Relaxed surfaces of RhSn (P6/mmm)

Miller indices refer to the conventional cell with roughly a = 5.5 Å, c = 4.4 Å. A slab's termination, or an adsorbate's site, needn't be the most stable one. Unless it was free, the lattice is the bulk crystal's, which may come from another functional.

A (0001) slab (12 Rh and 12 Sn atoms), relaxed in r2SCAN with the first 12 atoms held:
24
Lattice="5.5831 0 0 -2.7916 4.8351 0 0 0 29.4302" pbc="T T F"
Sn 2.792 1.612 11.481
Sn 0 3.223 11.481
Sn 0 0 13.637
Rh 2.792 0 13.637
Rh -1.396 2.418 13.637
Rh 1.396 2.418 13.637
Sn 2.792 1.612 15.793
Sn 0 3.223 15.793
Sn 0 0 17.949
Rh 2.792 0 17.949
Rh -1.396 2.418 17.949
Rh 1.396 2.418 17.949
Sn 2.792 1.612 7.132
Sn 0 3.223 7.132
Sn 0 0 9.28
Rh 2.792 0 9.326
Rh -1.396 2.418 9.326
Rh 1.396 2.418 9.326
Sn 2.792 1.612 20.121
Sn 0 3.223 20.121
Rh 2.792 0 22.153
Rh -1.396 2.418 22.153
Rh 1.396 2.418 22.153
Sn 0 0 22.446

A (0001) slab (24 Rh and 24 Sn atoms), relaxed in r2SCAN with the first 28 atoms held:
48
Lattice="5.5831 0 0 0 9.6702 0 0 0 31.5859" pbc="T T F"
Sn 2.792 1.612 11.481
Sn 0 3.223 11.481
Sn 0 6.447 11.481
Sn 2.792 8.059 11.481
Sn 0 0 13.637
Rh 2.792 0 13.637
Rh 1.396 2.418 13.637
Rh 4.187 2.418 13.637
Rh 0 4.835 13.637
Sn 2.792 4.835 13.637
Rh 1.396 7.253 13.637
Rh 4.187 7.253 13.637
Sn 2.792 1.612 15.793
Sn 0 3.223 15.793
Sn 0 6.447 15.793
Sn 2.792 8.059 15.793
Sn 0 0 17.949
Rh 2.792 0 17.949
Rh 1.396 2.418 17.949
Rh 4.187 2.418 17.949
Rh 0 4.835 17.949
Sn 2.792 4.835 17.949
Rh 1.396 7.253 17.949
Rh 4.187 7.253 17.949
Sn 2.792 1.612 20.104
Sn 0 3.223 20.104
Sn 0 6.447 20.104
Sn 2.792 8.059 20.104
Sn 2.792 1.51 7.237
Sn 0 3.325 7.237
Sn 2.792 4.915 9.183
Sn 0 9.59 9.183
Rh 1.396 2.418 9.327
Rh 4.187 2.418 9.327
Rh 0 4.858 9.358
Rh 2.792 9.647 9.358
Rh 1.396 7.253 9.45
Rh 4.187 7.253 9.45
Rh 1.396 2.418 22.136
Rh 4.187 2.418 22.136
Rh 2.792 0.023 22.228
Rh 0 4.812 22.228
Rh 1.396 7.253 22.259
Rh 4.187 7.253 22.259
Sn 0 0.08 22.403
Sn 2.792 4.755 22.403
Sn 0 6.345 24.349
Sn 2.792 8.161 24.349

A (10-10) slab (18 Rh and 18 Sn atoms), relaxed in r2SCAN with the first 16 atoms held:
36
Lattice="5.5831 0 0 0 8.623 0 0 0 28.8454" pbc="T T F"
Rh 0 0 12.005
Sn 2.792 0 12.005
Rh 0 4.311 12.005
Sn 2.792 4.311 12.005
Sn 0 2.156 13.617
Sn 0 6.467 13.617
Rh 1.396 0 14.423
Rh 4.187 0 14.423
Rh 1.396 4.311 14.423
Rh 4.187 4.311 14.423
Sn 2.792 2.156 15.229
Sn 2.792 6.467 15.229
Sn 0 0 16.84
Rh 2.792 0 16.84
Sn 0 4.311 16.84
Rh 2.792 4.311 16.84
Sn 0 0 7.34
Rh 2.792 0 7.25
Sn 2.792 2.197 8.675
Sn 2.792 6.426 8.675
Rh 1.415 0 9.628
Rh 4.168 0 9.628
Rh 1.466 4.311 9.704
Rh 4.117 4.311 9.704
Sn 0 2.171 10.324
Sn 0 6.452 10.324
Sn 2.792 2.14 18.521
Sn 2.792 6.483 18.521
Rh 1.326 0 19.142
Rh 4.258 0 19.142
Rh 1.376 4.311 19.217
Rh 4.207 4.311 19.217
Sn 0 2.114 20.171
Sn 0 6.509 20.171
Sn 2.792 4.311 21.505
Rh 0 4.311 21.595

A (20-21) slab (15 Rh and 15 Sn atoms), relaxed in r2SCAN with the first 8 atoms held:
30
Lattice="5.5831 0 0 2.7916 9.886 0 0 0 23.4776" pbc="T T F"
Sn 5.583 7.217 9.982
Sn 2.792 6.429 11.387
Rh 2.792 3.761 11.739
Sn 5.583 3.761 11.739
Rh 4.187 8.704 11.739
Rh 6.979 8.704 11.739
Sn 2.792 1.092 12.09
Sn 5.583 0.304 13.496
Sn 5.582 8.938 7.094
Sn 2.792 6.082 7.619
Rh 5.583 6.313 7.565
Rh 1.292 1.173 7.729
Rh 4.291 1.172 7.729
Sn 5.584 3.562 7.665
Sn 2.792 2.692 9.223
Rh 4.208 4.919 9.634
Rh 6.96 4.92 9.634
Sn 2.792 9.787 9.646
Rh 5.583 9.883 9.64
Rh 1.376 2.602 13.843
Rh 4.207 2.601 13.844
Rh 2.792 7.524 13.838
Sn 5.583 7.62 13.831
Sn 2.791 4.829 14.255
Rh 4.291 6.348 15.749
Rh 6.875 6.349 15.749
Sn 5.582 3.959 15.813
Rh 5.584 1.208 15.913
Sn 2.791 1.439 15.859
Sn 2.792 8.469 16.384

A (11-21) slab (30 Rh and 30 Sn atoms), relaxed in r2SCAN with the first 16 atoms held:
60
Lattice="9.6702 0 0 0 10.2726 0 0 0 26.0563" pbc="T T F"
Rh 0 1.517 11.857
Sn 4.835 1.517 11.857
Sn 0 6.654 11.857
Rh 4.835 6.654 11.857
Rh 2.418 2.276 13.028
Rh 7.253 2.276 13.028
Sn 3.223 4.844 13.028
Sn 6.447 4.844 13.028
Rh 2.418 7.412 13.028
Rh 7.253 7.412 13.028
Sn 1.612 9.98 13.028
Sn 8.059 9.98 13.028
Sn 0 3.034 14.2
Rh 4.835 3.034 14.2
Rh 0 8.171 14.2
Sn 4.835 8.171 14.2
Sn 4.835 9.033 7.299
Rh 0 8.576 7.658
Sn 3.143 1.708 8.233
Sn 6.527 1.708 8.233
Sn 1.726 6.738 8.209
Sn 7.944 6.738 8.209
Rh 2.456 9.379 8.34
Rh 7.214 9.379 8.34
Rh 2.719 4.275 8.506
Rh 6.951 4.275 8.506
Sn 0 0.031 9.558
Rh 4.835 0.083 9.613
Rh 0 5.158 9.608
Sn 4.835 5.214 9.604
Sn 1.621 3.287 10.633
Sn 8.049 3.287 10.633
Rh 2.374 0.705 10.666
Rh 7.296 0.705 10.666
Rh 2.354 5.904 10.712
Rh 7.316 5.904 10.712
Sn 3.221 8.433 10.658
Sn 6.45 8.433 10.658
Rh 2.481 8.92 15.344
Rh 7.189 8.92 15.344
Sn 3.214 1.265 15.423
Sn 6.456 1.265 15.423
Rh 2.461 3.846 15.391
Rh 7.209 3.846 15.391
Sn 1.615 6.391 15.398
Sn 8.056 6.391 15.398
Rh 0 4.469 16.443
Rh 4.835 9.666 16.449
Sn 4.835 4.521 16.499
Sn 0 9.61 16.452
Rh 2.116 0.277 17.55
Rh 7.554 0.277 17.55
Rh 2.379 5.445 17.716
Rh 7.291 5.445 17.716
Sn 1.692 2.844 17.823
Sn 7.979 2.844 17.823
Sn 3.109 8.086 17.847
Sn 6.561 8.086 17.847
Rh 4.835 6.248 18.399
Sn 0 5.791 18.757

A (30-31) slab (42 Rh and 42 Sn atoms), relaxed in r2SCAN with the first 32 atoms held:
84
Lattice="5.5831 0 0 0 27.6172 0 0 0 24.9077" pbc="T T F"
Sn 0 0.891 10.944
Rh 1.396 3.192 10.944
Rh 4.187 3.192 10.944
Sn 2.792 5.493 10.944
Sn 2.792 14.699 10.944
Rh 1.396 17.001 10.944
Rh 4.187 17.001 10.944
Sn 0 19.302 10.944
Sn 0 12.116 11.699
Rh 2.792 12.116 11.699
Rh 0 25.924 11.699
Sn 2.792 25.924 11.699
Sn 0 4.929 12.454
Rh 1.396 7.231 12.454
Rh 4.187 7.231 12.454
Sn 2.792 9.532 12.454
Sn 2.792 18.738 12.454
Rh 1.396 21.039 12.454
Rh 4.187 21.039 12.454
Sn 0 23.341 12.454
Rh 0 2.345 13.209
Sn 2.792 2.345 13.209
Sn 0 16.154 13.209
Rh 2.792 16.154 13.209
Sn 0 8.968 13.964
Rh 1.396 11.269 13.964
Rh 4.187 11.269 13.964
Sn 2.792 13.571 13.964
Sn 2.792 22.776 13.964
Rh 1.396 25.078 13.964
Rh 4.187 25.078 13.964
Sn 0 27.379 13.964
Rh 2.792 27.579 7.197
Sn 0 27.579 7.325
Sn 2.792 6.711 7.832
Sn 0 20.525 7.847
Sn 2.792 25.039 7.757
Sn 0 11.21 8
Rh 1.317 8.901 8.136
Rh 4.267 8.901 8.136
Rh 1.488 22.725 8.142
Rh 4.095 22.725 8.142
Sn 0 4.001 8.742
Rh 2.792 4.237 8.682
Rh 0 18.01 8.695
Sn 2.792 17.8 8.759
Sn 2.792 1.568 9.243
Sn 2.792 10.716 9.327
Sn 0 15.3 9.341
Sn 0 24.491 9.376
Rh 1.424 26.775 9.469
Rh 4.159 26.775 9.469
Rh 1.329 12.946 9.557
Rh 4.254 12.946 9.557
Sn 0 7.962 10.216
Rh 2.792 8.091 10.211
Sn 2.792 21.764 10.217
Rh 0 21.878 10.21
Rh 0 6.37 14.696
Sn 2.792 6.499 14.692
Rh 2.792 20.201 14.698
Sn 0 20.314 14.691
Rh 1.462 1.516 15.351
Rh 4.121 1.516 15.351
Rh 1.368 15.303 15.438
Rh 4.215 15.303 15.438
Sn 2.792 17.587 15.532
Sn 0 3.745 15.581
Sn 2.792 26.778 15.567
Sn 0 12.893 15.665
Sn 0 24.278 16.148
Rh 0 10.224 16.226
Sn 2.792 10.46 16.166
Rh 2.792 24.068 16.213
Rh 1.475 5.56 16.772
Rh 4.108 5.56 16.772
Rh 1.304 19.353 16.765
Rh 4.279 19.353 16.765
Sn 2.792 3.251 16.908
Sn 0 7.75 17.075
Sn 2.792 21.553 17.061
Sn 0 17.039 17.15
Sn 2.792 14.499 17.582
Rh 0 14.499 17.71
